Relaxed point defects in BiIn3S6 (P21/m)

Each is one defect in a periodic cell, named by the atoms that it adds and removes. Nearby atoms may have rearranged, and its site needn't be the most stable one. Unless it was free, the lattice is the bulk crystal's, which may come from another functional.

S in place of one Bi atom (Bi5In18S37, charge +1), loosely relaxed in r2SCAN+rVV10:
60
Lattice="10.7044 0 -0.3258 0 11.6139 0 5.4156 0 10.9627" pbc="T T T"
In 9.275 0.971 0.061
In 9.314 4.927 0.058
In 9.321 8.633 0.055
S 6.782 0.99 0.476
S 6.862 4.861 0.52
S 6.865 8.698 0.519
S 1.094 0.965 1.257
S 1.071 4.813 1.253
S 1.078 8.735 1.252
In 6.486 10.632 2.028
In 6.498 2.947 2.066
In 6.648 6.78 2.244
S 9.193 6.771 2.367
S 9.106 2.62 2.543
S 9.092 10.93 2.547
S 4.107 2.898 2.635
S 4.108 10.65 2.633
S 4.159 6.768 2.666
In 2.924 0.967 3.838
S 8.946 0.968 3.853
In 3.093 4.829 3.943
In 3.09 8.712 3.931
S 6.921 0.979 4.267
S 12.071 2.957 4.272
S 6.948 4.797 4.273
S 12.084 6.772 4.322
S 6.942 8.753 4.274
S 12.073 10.589 4.268
Bi 9.636 4.827 4.4
Bi 9.626 8.719 4.402
S 4.008 0.962 6.188
S 4.025 4.851 6.324
Bi 6.438 6.784 6.33
S 9.157 6.775 6.283
S 4.025 8.69 6.312
S 9.172 2.934 6.377
S 9.174 10.616 6.373
Bi 6.531 2.98 6.491
Bi 6.536 10.579 6.488
In 12.984 2.885 6.624
In 12.985 10.657 6.621
In 12.992 6.772 6.688
S 12.036 0.966 7.975
S 11.991 4.826 7.959
S 11.996 8.722 7.963
S 6.984 0.972 8.318
S 6.953 4.892 8.296
S 6.957 8.668 8.288
In 9.557 0.973 8.416
In 9.522 4.777 8.438
In 9.527 8.773 8.439
S 15.214 6.779 9.441
S 15.164 2.927 9.536
S 15.162 10.632 9.533
S 9.403 2.89 10.12
S 9.411 6.773 10.062
S 9.408 10.663 10.115
In 6.961 2.879 10.636
In 6.963 10.669 10.634
In 6.996 6.773 10.682

S in place of one In atom (Bi6In17S37, charge +1), loosely relaxed in r2SCAN+rVV10:
60
Lattice="10.7044 0 -0.3258 0 11.6139 0 5.4156 0 10.9627" pbc="T T T"
In 9.174 0.979 0.019
In 9.215 4.873 0.116
In 9.222 8.69 0.124
S 6.739 0.978 0.535
S 6.706 4.792 0.487
S 6.711 8.772 0.484
S 0.973 0.972 1.12
S 1.072 4.836 1.158
S 1.078 8.715 1.162
In 6.541 6.785 2.012
In 6.617 2.897 2.167
In 6.618 10.67 2.162
S 9.082 6.771 2.32
S 9.16 2.92 2.378
S 9.161 10.625 2.374
S 4.156 2.908 2.632
S 4.157 10.645 2.629
S 4.153 6.776 2.688
In 3.169 0.97 3.968
In 3.145 4.828 3.973
In 3.144 8.727 3.971
S 7.002 0.97 4.314
Bi 9.697 0.966 4.319
Bi 9.653 4.806 4.263
S 6.95 4.881 4.346
S 12.131 6.778 4.319
S 6.944 8.671 4.345
Bi 9.642 8.736 4.26
S 12.163 2.898 4.375
S 12.165 10.657 4.374
S 4.125 0.967 6.327
S 9.202 2.942 6.298
Bi 6.542 2.973 6.26
Bi 6.533 10.583 6.263
S 9.196 10.602 6.299
S 4.045 4.841 6.353
Bi 6.47 6.778 6.378
S 9.166 6.773 6.356
S 4.044 8.708 6.351
In 13.017 6.773 6.71
In 13.045 2.825 6.814
In 13.045 10.725 6.813
S 11.999 4.835 7.995
S 11.998 8.715 7.99
S 11.997 0.968 8.05
In 9.538 4.877 8.327
In 9.536 8.668 8.33
S 6.965 0.965 8.395
S 7.004 4.767 8.353
S 7.004 8.791 8.352
S 9.131 0.961 8.694
S 14.979 2.942 9.446
S 15.075 6.782 9.474
S 14.983 10.623 9.453
S 9.344 2.596 10.009
S 9.343 10.948 10.02
S 9.383 6.771 10.085
In 6.756 2.932 10.516
In 6.901 6.776 10.535
In 6.758 10.622 10.521

S in place of one In atom (Bi6In17S37, charge +2, atomic moments summing to 0.6 μB), loosely relaxed in r2SCAN+rVV10:
60
Lattice="10.7044 0 -0.3258 0 11.6139 0 5.4156 0 10.9627" pbc="T T T"
In 9.223 0.976 0.048
In 9.181 4.869 0.081
In 9.191 8.691 0.096
S 6.766 0.981 0.472
S 6.679 4.802 0.469
S 6.683 8.762 0.46
S 1.001 0.976 1.1
S 1.026 4.843 1.148
S 1.04 8.713 1.149
In 6.525 6.787 2.013
In 6.587 10.65 2.131
In 6.59 2.919 2.152
S 9.14 2.915 2.349
S 9.067 6.771 2.31
S 9.139 10.629 2.339
S 4.137 10.653 2.648
S 4.137 2.9 2.652
S 4.135 6.775 2.682
In 3.173 0.969 4.019
In 3.134 4.833 3.989
In 3.135 8.72 3.983
Bi 9.646 4.82 4.248
Bi 9.636 8.722 4.241
S 6.971 0.973 4.273
Bi 9.656 0.97 4.271
S 6.954 4.874 4.337
S 12.127 6.771 4.346
S 6.95 8.677 4.334
S 12.161 2.877 4.435
S 12.162 10.668 4.429
Bi 6.563 2.984 6.249
S 9.218 2.926 6.296
S 9.195 6.77 6.337
Bi 6.56 10.569 6.252
S 9.221 10.613 6.293
S 4.113 0.968 6.406
S 4.076 4.862 6.355
Bi 6.512 6.779 6.376
S 4.079 8.688 6.351
In 13.042 6.772 6.732
In 13.131 2.879 6.847
In 13.133 10.663 6.839
S 12.016 4.837 8.027
S 12.018 8.712 8.022
S 11.953 0.961 8.114
S 7.024 4.758 8.34
In 9.556 4.872 8.338
In 9.558 8.68 8.341
S 7.024 8.799 8.336
S 6.994 0.966 8.387
S 9.095 0.969 8.732
S 14.955 2.917 9.417
S 14.96 10.646 9.428
S 15.072 6.782 9.451
S 9.331 2.601 10.021
S 9.33 10.952 10.031
S 9.38 6.775 10.082
In 6.753 2.953 10.515
In 6.896 6.777 10.526
In 6.756 10.611 10.519

Bi in place of one S atom (Bi7In18S35, charge -1), loosely relaxed in r2SCAN+rVV10:
60
Lattice="10.7044 0 -0.3258 0 11.6139 0 5.4156 0 10.9627" pbc="T T T"
In 9.281 4.857 0.197
In 9.281 8.694 0.194
In 9.329 0.969 0.331
S 6.771 4.831 0.469
S 6.772 8.725 0.466
S 6.781 0.974 0.659
S 1.197 0.962 1.315
S 1.121 4.893 1.256
S 1.121 8.654 1.262
In 6.606 6.777 2.107
In 6.628 2.976 2.196
In 6.623 10.582 2.19
S 9.141 6.771 2.314
S 9.184 2.901 2.362
S 9.175 10.649 2.364
S 4.172 2.923 2.608
S 4.158 6.772 2.62
S 4.169 10.627 2.6
In 3.126 0.967 3.837
In 3.058 4.843 3.823
In 3.055 8.705 3.814
S 12.101 2.919 4.177
S 6.916 4.848 4.236
S 12.054 6.771 4.215
S 6.913 8.707 4.237
S 12.099 10.637 4.164
S 6.99 0.973 4.303
Bi 9.635 0.967 4.349
Bi 9.582 4.837 4.298
Bi 9.576 8.713 4.306
S 4.174 0.957 6.129
S 3.936 8.695 6.243
Bi 6.425 2.859 6.333
S 9.146 2.946 6.282
S 3.943 4.858 6.252
S 9.099 6.774 6.285
S 9.147 10.605 6.282
Bi 6.415 10.703 6.328
Bi 6.447 6.778 6.372
In 12.91 2.996 6.569
In 12.911 6.771 6.587
In 12.901 10.557 6.555
S 11.867 4.929 7.906
S 11.856 8.621 7.882
S 6.969 0.969 8.226
S 6.908 4.867 8.255
S 6.902 8.688 8.261
In 9.506 0.962 8.49
Bi 12.39 0.963 8.467
In 9.449 4.85 8.472
In 9.444 8.682 8.468
S 15.087 6.775 9.537
S 15.201 2.878 9.641
S 15.204 10.674 9.644
S 9.325 2.952 10.137
S 9.341 6.767 10.121
S 9.331 10.583 10.131
In 6.881 6.776 10.541
In 6.936 2.92 10.72
In 6.941 10.618 10.717

Bi in place of one In atom (Bi7In17S36, charge +2), relaxed in r2SCAN+rVV10:
60
Lattice="10.7044 0 -0.3258 0 11.6139 0 5.4156 0 10.9627" pbc="T T T"
In 9.22 4.857 0.035
In 9.224 8.716 0.038
In 9.241 0.974 0.097
S 6.765 0.979 0.506
S 6.755 4.839 0.518
S 6.761 8.721 0.526
S 1.059 0.971 1.185
S 1.019 4.853 1.178
S 1.023 8.7 1.18
In 6.613 2.9 2.149
In 6.576 6.775 2.13
In 6.61 10.671 2.15
S 9.156 2.904 2.376
S 9.13 6.77 2.386
S 9.154 10.639 2.369
S 4.156 2.915 2.644
S 4.139 6.779 2.647
S 4.152 10.648 2.64
In 3.065 0.973 3.884
In 3.11 4.854 3.921
In 3.111 8.708 3.914
Bi 9.597 0.965 4.247
S 6.931 0.972 4.317
S 12.102 2.921 4.285
S 6.955 4.846 4.346
Bi 9.63 4.855 4.253
S 12.106 6.777 4.337
S 6.956 8.713 4.345
Bi 9.63 8.689 4.251
S 12.103 10.63 4.291
S 3.968 0.968 6.324
Bi 6.484 2.958 6.338
S 4.031 4.857 6.31
S 4.033 8.7 6.305
Bi 6.481 10.599 6.336
S 9.172 2.896 6.37
Bi 6.548 6.783 6.401
S 9.2 6.776 6.36
S 9.172 10.647 6.366
In 13.026 2.972 6.645
In 13.029 10.573 6.649
In 13.01 6.774 6.727
S 12.046 0.967 7.924
S 11.987 4.826 8.003
S 11.994 8.72 8.013
S 6.857 0.972 8.35
S 6.989 4.811 8.322
S 6.986 8.749 8.318
Bi 9.469 0.953 8.428
In 9.532 4.873 8.486
In 9.531 8.66 8.47
S 15.068 6.785 9.431
S 15.055 2.895 9.462
S 15.055 10.669 9.459
S 9.387 2.872 10.176
S 9.365 6.774 10.158
S 9.39 10.651 10.179
In 6.84 2.924 10.576
In 6.87 6.777 10.551
In 6.843 10.632 10.582

Bi in place of one In atom (Bi7In17S36, charge +1, atomic moments summing to 0.7 μB), loosely relaxed in r2SCAN+rVV10:
60
Lattice="10.7044 0 -0.3258 0 11.6139 0 5.4156 0 10.9627" pbc="T T T"
In 9.227 0.973 0.098
In 9.215 4.86 0.061
In 9.219 8.708 0.06
S 6.747 0.977 0.52
S 6.744 4.841 0.514
S 6.751 8.721 0.516
S 1.049 0.97 1.172
S 1.021 4.856 1.173
S 1.022 8.696 1.176
In 6.583 6.78 2.135
In 6.607 2.909 2.155
In 6.607 10.658 2.155
S 9.154 2.903 2.365
S 9.133 6.77 2.363
S 9.154 10.645 2.361
S 4.155 2.918 2.661
S 4.141 6.777 2.66
S 4.152 10.64 2.655
In 3.08 0.971 3.884
In 3.109 4.849 3.936
In 3.11 8.708 3.931
S 6.943 0.97 4.308
Bi 9.601 0.968 4.256
S 12.107 2.912 4.306
S 6.95 4.848 4.323
Bi 9.622 4.847 4.254
S 12.109 6.777 4.333
S 6.945 8.709 4.322
Bi 9.617 8.701 4.254
S 12.107 10.642 4.306
S 4.034 0.967 6.268
Bi 6.498 2.935 6.34
S 9.175 2.925 6.332
S 4.029 4.853 6.321
S 9.189 6.776 6.347
S 4.029 8.7 6.317
Bi 6.491 10.621 6.342
S 9.174 10.62 6.33
Bi 6.535 6.781 6.377
In 13.055 2.936 6.666
In 13.008 6.775 6.728
In 13.055 10.613 6.666
S 12.179 0.969 8.008
S 11.974 4.823 7.98
S 11.978 8.725 7.984
S 6.837 0.971 8.336
S 6.972 4.824 8.304
S 6.971 8.733 8.301
Bi 9.51 0.958 8.463
In 9.519 4.863 8.476
In 9.519 8.672 8.467
S 15.053 6.782 9.44
S 15.04 2.906 9.473
S 15.045 10.657 9.471
S 9.358 6.772 10.14
S 9.359 2.934 10.202
S 9.36 10.598 10.202
In 6.866 6.777 10.54
In 6.834 2.926 10.561
In 6.837 10.63 10.567

In in place of one S atom (Bi6In19S35, charge +1), relaxed in r2SCAN+rVV10:
60
Lattice="10.7044 0 -0.3258 0 11.6139 0 5.4156 0 10.9627" pbc="T T T"
S 6.778 0.966 0.34
S 6.768 4.86 0.401
In 9.323 4.87 0.38
S 6.776 8.715 0.412
In 9.331 8.677 0.386
In 9.363 0.971 0.593
S 1.353 0.963 1.102
S 1.234 4.791 1.228
S 1.25 8.751 1.23
In 6.58 2.894 1.914
In 6.59 10.673 1.945
In 6.548 6.783 2.015
S 9.102 2.897 2.409
S 9.102 6.777 2.37
S 9.118 10.656 2.406
S 4.107 6.774 2.465
In 2.712 0.97 3.219
S 4.467 2.833 3.204
S 4.457 10.719 3.21
In 2.99 4.883 3.693
In 2.967 8.675 3.675
S 12.17 2.906 4.233
S 12.007 6.772 4.186
S 12.16 10.657 4.234
S 6.948 4.945 4.277
S 6.934 8.619 4.27
S 7.067 0.964 4.354
Bi 9.62 4.867 4.391
Bi 9.607 8.68 4.399
Bi 9.764 0.961 4.696
Bi 6.363 3.022 6.079
S 4.031 5.044 6.095
S 3.998 8.509 6.089
Bi 6.375 10.547 6.077
S 9.025 3.002 6.34
S 9.027 10.542 6.35
Bi 6.343 6.78 6.356
S 9.157 6.777 6.352
In 13.178 3.014 6.624
In 12.914 6.775 6.565
In 13.165 10.536 6.623
S 11.473 0.981 7.208
S 11.946 4.838 7.853
S 11.938 8.711 7.855
In 4.171 0.962 7.977
S 6.879 0.966 8.293
S 6.904 4.776 8.29
S 6.914 8.778 8.297
In 9.488 4.827 8.439
In 9.492 8.697 8.458
In 9.57 0.955 8.722
S 15.181 6.776 9.689
S 15.083 2.811 9.791
S 15.081 10.739 9.796
S 9.415 6.755 10.067
S 9.427 2.944 10.184
S 9.431 10.591 10.197
In 6.916 2.983 10.383
In 6.917 10.562 10.378
In 6.969 6.769 10.612

In in place of one S atom (Bi6In19S35, charge +3), relaxed in r2SCAN+rVV10:
60
Lattice="10.7044 0 -0.3258 0 11.6139 0 5.4156 0 10.9627" pbc="T T T"
S 6.734 0.976 0.284
In 9.291 4.903 0.257
In 9.299 8.646 0.259
S 6.753 4.896 0.372
S 6.764 8.678 0.38
In 9.289 0.966 0.465
S 1.281 0.959 1.099
S 1.148 4.784 1.196
S 1.151 8.755 1.189
In 6.502 2.911 1.826
In 6.509 10.663 1.839
In 6.552 6.785 2.032
S 9.03 2.907 2.32
S 9.096 6.777 2.34
S 9.036 10.655 2.324
S 4.128 6.78 2.588
In 2.768 0.97 3.12
S 4.448 2.85 3.182
S 4.449 10.705 3.184
In 3.017 4.877 3.786
In 3.015 8.68 3.791
S 12.083 2.874 4.096
S 12.084 10.684 4.098
S 6.976 0.968 4.309
S 6.935 4.902 4.316
Bi 9.581 4.864 4.318
S 12.045 6.78 4.272
S 6.931 8.647 4.314
Bi 9.584 8.684 4.335
Bi 9.57 0.965 4.352
Bi 6.531 2.953 6.171
Bi 6.526 10.594 6.165
S 9.202 2.919 6.317
S 3.915 4.802 6.254
S 9.153 6.777 6.33
S 3.925 8.75 6.258
S 9.208 10.637 6.317
Bi 6.497 6.773 6.366
In 12.712 3.124 6.47
In 12.718 10.425 6.472
In 13.015 6.776 6.64
S 12.056 0.967 7.681
S 11.903 4.89 7.96
S 11.904 8.659 7.961
In 4.27 0.967 8.056
S 7.05 0.966 8.278
S 6.959 4.782 8.275
S 6.962 8.773 8.272
In 9.476 4.847 8.536
In 9.478 8.679 8.542
In 9.627 0.955 8.617
S 15.141 6.776 9.55
S 15.109 2.813 9.661
S 15.108 10.734 9.655
S 9.458 2.911 10.191
S 9.37 6.762 10.161
S 9.464 10.618 10.194
In 6.956 2.963 10.419
In 6.957 10.576 10.407
In 6.912 6.765 10.603

In in place of one S atom (Bi6In19S35, charge +5), relaxed in r2SCAN+rVV10:
60
Lattice="10.7044 0 -0.3258 0 11.6139 0 5.4156 0 10.9627" pbc="T T T"
In 9.302 4.733 -0.022
In 9.246 8.677 -0.045
S 6.821 4.811 0.405
S 6.803 8.731 0.431
S 6.981 0.929 0.547
In 2.524 2.983 0.631
In 9.744 1.029 0.744
S 0.996 8.6 1.136
S 1.112 4.896 1.209
S 1.518 0.842 1.367
In 6.578 6.754 1.956
In 6.709 2.955 2.096
In 6.693 10.538 2.198
S 9.236 2.985 2.366
S 9.23 10.639 2.382
S 4.157 6.778 2.522
S 9.108 6.762 2.456
S 4.23 2.937 2.638
S 4.244 10.638 2.577
In 3.098 0.903 3.832
In 3.081 4.947 3.847
In 3.184 8.702 3.811
S 12.132 2.941 4.093
S 12.12 10.58 4.145
S 6.91 1.027 4.171
S 6.994 4.791 4.347
Bi 9.713 4.936 4.313
S 12.131 6.813 4.339
Bi 9.718 8.683 4.28
S 7.004 8.765 4.314
Bi 9.539 0.98 4.373
Bi 6.399 3.034 6.215
S 4.082 4.884 6.201
S 4.097 8.671 6.214
Bi 6.406 10.494 6.183
S 3.979 0.977 6.289
S 9.231 6.804 6.35
In 13.035 3.047 6.384
In 13.058 10.484 6.425
S 9.088 10.762 6.388
S 9.064 2.784 6.456
Bi 6.567 6.731 6.467
In 13.041 6.78 6.746
S 11.816 0.949 7.477
S 12.024 4.776 7.895
S 12.05 8.782 7.962
In 9.439 0.994 8.334
S 6.987 4.816 8.276
S 6.992 8.797 8.263
In 9.544 4.909 8.417
In 9.568 8.731 8.443
In 13.409 1.092 9.264
S 15.114 6.707 9.411
S 15.263 2.661 9.602
S 15.193 10.828 9.608
S 9.711 2.872 9.952
S 9.402 10.778 10.01
S 9.425 6.809 10.082
In 6.935 6.712 10.424
In 7.051 10.492 10.678

In in place of one S atom (Bi6In19S35, charge -1), loosely relaxed in r2SCAN+rVV10:
60
Lattice="10.7044 0 -0.3258 0 11.6139 0 5.4156 0 10.9627" pbc="T T T"
In 9.269 4.858 0.216
In 9.274 8.686 0.217
S 6.863 0.976 0.304
In 9.417 0.964 0.279
S 6.742 4.843 0.44
S 6.747 8.699 0.42
S 1.212 0.962 1.314
S 1.112 4.865 1.324
S 1.112 8.672 1.33
In 6.6 2.954 2.097
In 6.587 6.777 2.109
In 6.598 10.599 2.06
S 9.146 2.872 2.289
S 9.124 6.771 2.289
S 9.141 10.675 2.288
S 4.171 2.892 2.643
S 4.181 10.665 2.641
S 4.156 6.778 2.687
In 3.106 0.974 3.94
In 3.052 4.82 3.883
In 3.046 8.741 3.872
S 6.995 0.975 4.209
S 6.936 4.835 4.204
S 12.059 6.774 4.229
S 6.931 8.721 4.202
Bi 9.648 0.971 4.31
Bi 9.607 4.825 4.291
Bi 9.59 8.722 4.303
S 12.148 2.911 4.382
S 12.153 10.663 4.375
S 4.215 0.968 6.187
S 9.193 2.924 6.246
S 9.134 6.776 6.233
Bi 6.484 2.869 6.301
S 3.99 4.897 6.297
Bi 6.466 6.772 6.329
S 3.986 8.661 6.284
S 9.182 10.631 6.251
Bi 6.466 10.684 6.292
In 12.899 6.772 6.6
In 13.164 10.574 6.843
In 13.154 2.986 6.864
S 11.84 8.6 7.888
S 11.876 4.971 7.963
S 6.949 0.971 8.227
S 6.965 4.856 8.215
S 6.934 8.698 8.22
In 12.186 0.96 8.496
In 9.478 4.85 8.519
In 9.452 8.681 8.49
In 9.439 0.953 8.564
S 15.213 2.907 9.603
S 15.149 6.773 9.562
S 15.213 10.638 9.604
S 9.314 2.98 10.202
S 9.325 6.776 10.159
S 9.306 10.541 10.188
In 6.931 2.943 10.728
In 6.898 6.769 10.652
In 6.929 10.591 10.729

In in place of one S atom (Bi6In19S35, charge -3), loosely relaxed in r2SCAN+rVV10:
60
Lattice="10.7044 0 -0.3258 0 11.6139 0 5.4156 0 10.9627" pbc="T T T"
In 9.285 8.665 0.243
In 9.357 0.969 0.343
In 9.286 4.873 0.25
S 6.793 0.976 0.478
S 6.759 4.877 0.472
S 6.757 8.705 0.49
S 1.217 0.952 1.126
S 1.164 4.857 1.174
S 1.163 8.683 1.159
In 6.616 2.963 2.095
In 6.613 10.622 2.111
In 6.604 6.785 2.179
S 9.19 6.779 2.205
S 9.139 2.853 2.41
S 9.14 10.703 2.42
S 4.082 6.784 2.491
S 4.192 2.91 2.595
S 4.193 10.658 2.635
In 3.099 4.861 3.793
In 3.089 8.697 3.798
In 3.558 0.999 4.247
S 6.899 4.925 4.207
S 12.054 6.768 4.248
S 6.882 8.631 4.216
S 12.026 3.141 4.268
Bi 9.697 4.813 4.27
Bi 9.679 8.723 4.264
S 12.017 10.397 4.29
S 6.989 0.976 4.408
Bi 9.792 0.956 4.671
S 4.074 5 6.154
S 4.049 8.536 6.173
Bi 6.348 2.921 6.303
S 9.149 3.102 6.258
Bi 6.405 6.782 6.254
S 9.184 6.78 6.341
S 9.119 10.448 6.259
Bi 6.364 10.664 6.301
In 12.974 6.766 6.599
In 12.943 3.013 6.685
In 12.988 10.518 6.689
In 4.102 0.989 7.114
S 11.346 0.944 7.28
S 11.968 4.907 7.986
S 11.981 8.634 7.995
S 7.133 0.967 8.234
S 6.875 4.816 8.318
In 9.451 4.858 8.344
S 6.891 8.742 8.303
In 9.469 8.675 8.364
In 9.557 0.951 8.859
S 15.055 6.769 9.524
S 15.051 2.893 9.643
S 15.038 10.654 9.647
S 9.361 6.762 10.029
S 9.393 3.036 10.165
S 9.394 10.497 10.184
In 6.874 2.932 10.513
In 6.874 6.765 10.46
In 6.868 10.602 10.487

In in place of one S atom (Bi6In19S35, charge +2, atomic moments summing to 0.6 μB), loosely relaxed in r2SCAN+rVV10:
60
Lattice="10.7044 0 -0.3258 0 11.6139 0 5.4156 0 10.9627" pbc="T T T"
S 6.775 0.974 0.307
S 6.768 4.865 0.38
In 9.316 4.892 0.354
S 6.774 8.704 0.388
In 9.323 8.66 0.364
In 9.35 0.969 0.572
S 1.33 0.96 1.1
S 1.204 4.783 1.218
S 1.215 8.757 1.214
In 6.557 2.898 1.874
In 6.559 10.672 1.888
In 6.535 6.783 1.992
S 9.082 2.899 2.381
S 9.083 6.777 2.365
S 9.087 10.656 2.382
S 4.112 6.778 2.521
In 2.741 0.971 3.182
S 4.472 2.838 3.195
S 4.466 10.715 3.197
In 2.997 4.873 3.729
In 2.98 8.685 3.717
S 12.156 2.889 4.199
S 12.02 6.775 4.208
S 12.15 10.672 4.199
S 7.058 0.966 4.331
S 6.948 4.934 4.297
S 6.937 8.618 4.297
Bi 9.613 4.866 4.372
Bi 9.603 8.681 4.385
Bi 9.706 0.963 4.603
Bi 6.438 3 6.081
Bi 6.438 10.554 6.086
S 3.994 4.972 6.164
S 3.982 8.586 6.158
S 9.083 2.978 6.333
S 9.084 10.57 6.34
Bi 6.413 6.772 6.381
S 9.159 6.775 6.354
In 13.049 3.041 6.588
In 12.938 6.777 6.586
In 13.036 10.512 6.588
S 11.587 0.974 7.32
S 11.933 4.855 7.887
S 11.929 8.695 7.891
In 4.189 0.965 8.083
S 6.923 0.968 8.296
S 6.935 4.769 8.286
S 6.938 8.78 8.287
In 9.492 4.833 8.484
In 9.492 8.695 8.494
In 9.571 0.956 8.731
S 15.083 2.809 9.743
S 15.178 6.78 9.651
S 15.085 10.74 9.743
S 9.408 6.762 10.106
S 9.436 2.937 10.206
S 9.442 10.595 10.215
In 6.926 2.974 10.39
In 6.929 10.569 10.381
In 6.957 6.766 10.613

In in place of one S atom (Bi6In19S35, charge +4, atomic moments summing to 0.6 μB), relaxed in r2SCAN+rVV10:
60
Lattice="10.7044 0 -0.3258 0 11.6139 0 5.4156 0 10.9627" pbc="T T T"
S 6.78 0.981 0.252
In 9.293 4.935 0.301
In 9.299 8.612 0.301
S 6.756 4.914 0.375
S 6.765 8.653 0.377
In 9.329 0.968 0.557
S 1.301 0.961 1.081
S 1.16 4.788 1.199
S 1.16 8.747 1.193
In 6.483 2.907 1.786
In 6.484 10.667 1.78
In 6.54 6.785 2.048
S 9.006 2.932 2.341
S 9.005 10.628 2.342
S 9.099 6.777 2.388
S 4.119 6.779 2.578
In 2.791 0.971 3.099
S 4.462 2.856 3.188
S 4.465 10.702 3.181
In 3.004 4.878 3.757
In 3.006 8.682 3.757
S 12.066 2.883 4.043
S 12.067 10.677 4.038
S 6.966 0.974 4.305
Bi 9.555 0.964 4.336
S 6.95 4.915 4.334
Bi 9.597 4.872 4.343
S 12.044 6.781 4.294
S 6.946 8.634 4.334
Bi 9.597 8.668 4.349
Bi 6.515 2.969 6.148
Bi 6.509 10.581 6.144
S 3.915 4.792 6.238
S 3.918 8.769 6.234
S 9.211 2.86 6.358
In 12.668 3.185 6.402
Bi 6.502 6.773 6.378
S 9.155 6.779 6.355
In 12.66 10.363 6.398
S 9.221 10.695 6.362
In 13.031 6.775 6.658
S 12.274 0.967 7.6
S 11.91 4.884 7.974
S 11.91 8.663 7.973
In 4.227 0.965 8.345
S 6.873 0.971 8.261
S 6.967 4.773 8.288
S 6.964 8.787 8.282
In 9.577 0.952 8.445
In 9.48 8.663 8.548
In 9.483 4.857 8.551
S 15.142 6.774 9.562
S 15.105 2.838 9.719
S 15.106 10.711 9.721
S 9.473 2.842 10.113
S 9.478 10.68 10.114
S 9.375 6.762 10.179
In 6.975 2.98 10.414
In 6.978 10.558 10.413
In 6.915 6.763 10.589

In in place of one S atom (Bi6In19S35, charge -2, atomic moments summing to 0.6 μB), loosely relaxed in r2SCAN+rVV10:
60
Lattice="10.7044 0 -0.3258 0 11.6139 0 5.4156 0 10.9627" pbc="T T T"
In 9.295 4.872 0.289
In 9.29 8.676 0.288
In 9.382 0.966 0.38
S 6.825 0.975 0.456
S 6.761 4.859 0.468
S 6.754 8.707 0.475
S 1.228 0.954 1.163
S 1.188 4.849 1.225
S 1.179 8.685 1.201
In 6.618 2.935 2.089
In 6.575 6.78 2.123
In 6.613 10.637 2.089
S 9.157 6.773 2.257
S 9.159 2.877 2.402
S 9.151 10.669 2.407
S 4.089 6.786 2.5
S 4.187 2.886 2.586
S 4.194 10.678 2.637
In 3.076 4.842 3.754
In 3.075 8.713 3.776
S 6.913 4.909 4.221
S 12.034 6.769 4.214
S 6.904 8.638 4.229
S 6.982 0.976 4.328
S 12.048 3.102 4.308
Bi 9.7 4.82 4.289
Bi 9.695 8.722 4.285
S 12.031 10.437 4.311
In 3.815 1.004 4.354
Bi 9.851 0.97 4.596
S 4.042 5.01 6.132
Bi 6.38 2.991 6.214
S 4.02 8.53 6.16
Bi 6.403 10.576 6.206
S 9.09 3.045 6.257
Bi 6.393 6.777 6.282
S 9.169 6.774 6.34
S 9.078 10.507 6.258
In 12.928 6.77 6.57
In 12.989 3.055 6.689
In 13.004 10.498 6.68
S 11.372 0.962 7.212
In 4.087 0.98 7.464
S 11.943 4.919 7.983
S 11.946 8.636 7.977
S 6.922 0.967 8.174
S 6.866 4.802 8.272
S 6.876 8.756 8.264
In 9.433 4.857 8.353
In 9.445 8.679 8.373
In 9.436 0.951 8.648
S 15.106 6.773 9.579
S 15.086 2.9 9.676
S 15.071 10.649 9.673
S 9.346 6.765 10.035
S 9.371 2.968 10.096
S 9.372 10.565 10.119
In 6.893 6.759 10.538
In 6.881 10.608 10.537
In 6.891 2.927 10.559

In in place of one Bi atom (Bi5In19S36, charge -2), loosely relaxed in r2SCAN+rVV10:
60
Lattice="10.7044 0 -0.3258 0 11.6139 0 5.4156 0 10.9627" pbc="T T T"
In 9.312 0.974 0.169
In 9.258 4.805 0.227
In 9.261 8.747 0.218
S 6.813 0.97 0.511
S 6.712 4.836 0.496
S 6.721 8.722 0.506
S 1.138 0.965 1.164
S 1.17 4.856 1.166
S 1.165 8.695 1.161
In 6.62 6.775 2.1
In 6.668 2.9 2.159
In 6.67 10.663 2.168
S 9.213 2.98 2.287
S 9.176 6.768 2.34
S 9.215 10.563 2.277
S 4.209 2.89 2.632
S 4.207 10.653 2.635
S 4.179 6.777 2.666
In 3.156 0.967 3.884
In 3.089 4.829 3.865
In 3.108 8.717 3.883
S 12.13 2.933 4.247
S 12.142 10.607 4.247
S 6.948 0.97 4.291
In 9.822 0.97 4.293
S 6.967 4.844 4.281
Bi 9.639 4.798 4.272
S 12.095 6.779 4.294
S 6.966 8.711 4.285
Bi 9.642 8.752 4.268
S 3.991 0.964 6.302
Bi 6.554 2.881 6.286
S 4.023 4.842 6.275
S 9.174 6.771 6.336
S 4.027 8.704 6.29
Bi 6.555 10.682 6.281
S 9.2 2.979 6.388
Bi 6.507 6.78 6.362
S 9.203 10.57 6.382
In 13 2.916 6.644
In 12.997 10.63 6.649
In 13.031 6.772 6.668
S 11.966 0.969 7.922
S 11.982 4.841 7.935
S 11.98 8.705 7.94
S 6.959 0.975 8.248
S 6.893 4.858 8.297
S 6.891 8.697 8.29
In 9.511 0.967 8.441
In 9.476 4.828 8.4
In 9.473 8.718 8.397
S 15.092 2.906 9.52
S 15.092 10.655 9.522
S 15.027 6.772 9.588
S 9.373 6.772 10.046
S 9.372 2.907 10.081
S 9.374 10.641 10.08
In 6.898 2.918 10.534
In 6.878 6.775 10.487
In 6.901 10.629 10.532
